Relaxed crystal structures

Zr5S8 (R-3m), relaxed in r2SCAN:
{"group": "R-3m", "cell": {"a": 7.28, "c": 17.973}, "sites": [["Zr", "3a", 0, 0, 0], ["Zr", "3b", 0, 0, 0.5], ["Zr", "9e", 0.5, 0, 0], ["S", "6c", 0, 0, 0.2527], ["S", "18h", 0.5018, 0.4982, 0.248]]}

Zr2S3Cl (R-3m), relaxed in r2SCAN:
{"group": "R-3m", "cell": {"a": 7.351, "c": 17.969}, "sites": [["Zr", "3b", 0, 0, 0.5], ["Zr", "9e", 0.5, 0, 0], ["Cl", "6c", 0, 0, 0.2472], ["S", "18h", 0.4954, 0.5046, 0.2523]]}

ZrF2 (P-1), relaxed in r2SCAN:
{"group": "P-1", "cell": {"a": 5.952, "b": 7.153, "c": 7.217, "alpha": 112.26, "beta": 105.01, "gamma": 106.54}, "sites": [["Zr", "2i", 0.0907, 0.4122, 0.2193], ["Zr", "2i", 0.1937, 0.3154, 0.599], ["Zr", "2i", 0.3838, 0.7789, 0.6982], ["F", "2i", 0.056, 0.3666, 0.8589], ["F", "2i", 0.188, 0.9704, 0.6101], ["F", "2i", 0.1952, 0.1575, 0.2692], ["F", "2i", 0.2793, 0.8799, 0.9761], ["F", "2i", 0.4307, 0.7358, 0.3878], ["F", "2i", 0.4543, 0.3844, 0.1334]]}

Zr4O7F (P-43m), relaxed in r2SCAN:
{"group": "P-43m", "cell": {"a": 5.125}, "sites": [["Zr", "4e", 0.2592, 0.2592, 0.2592], ["F", "1a", 0, 0, 0], ["O", "1b", 0.5, 0.5, 0.5], ["O", "3c", 0, 0.5, 0.5], ["O", "3d", 0.5, 0, 0]]}

Zr4O7F (Imm2), relaxed in r2SCAN:
{"group": "Imm2", "cell": {"a": 6.487, "b": 6.871, "c": 7.122}, "sites": [["Zr", "2a", 0, 0, 0.99], ["Zr", "2b", 0, 0.5, 0.5329], ["Zr", "4c", 0.27, 0, 0.5315], ["F", "2a", 0, 0, 0.3227], ["O", "2a", 0, 0, 0.7119], ["O", "2b", 0, 0.5, 0.82], ["O", "2b", 0, 0.5, 0.236], ["O", "8e", 0.2532, 0.3055, 0.5223]]}

Zr4O5F (P-42m), relaxed in r2SCAN:
{"group": "P-42m", "cell": {"a": 4.436, "c": 5.825}, "sites": [["Zr", "4n", 0.2571, 0.2571, 0.243], ["O", "4n", 0.247, 0.247, 0.8632], ["F", "1c", 0, 0, 0.5], ["O", "1b", 0.5, 0.5, 0.5]]}

Zr4O5N (P-42m), relaxed in r2SCAN:
{"group": "P-42m", "cell": {"a": 4.428, "c": 5.77}, "sites": [["Zr", "4n", 0.2472, 0.2472, 0.2525], ["O", "4n", 0.2498, 0.2498, 0.8633], ["N", "1c", 0, 0, 0.5], ["O", "1b", 0.5, 0.5, 0.5]]}

ZrSBr (F-43m), relaxed in r2SCAN:
{"group": "F-43m", "cell": {"a": 10.745}, "sites": [["Zr", "16e", 0.605, 0.605, 0.605], ["S", "16e", 0.3731, 0.3731, 0.3731], ["Br", "16e", 0.8716, 0.8716, 0.8716]]}

Zr8S13Cl (R3), relaxed in r2SCAN:
{"group": "R3", "cell": {"a": 9.682, "c": 18.103}, "sites": [["Zr", "3a", 0, 0, 0], ["Zr", "3a", 0, 0, 0.5095], ["Zr", "9b", 0.4303, 0.1396, 0.001], ["Zr", "9b", 0.5866, 0.8812, 0.0063], ["Cl", "3a", 0, 0, 0.2591], ["S", "3a", 0, 0, 0.7472], ["S", "9b", 0.4248, 0.1448, 0.256], ["S", "9b", 0.5698, 0.8504, 0.7518], ["S", "9b", 0.5738, 0.8634, 0.2498], ["S", "9b", 0.4337, 0.141, 0.7526]]}
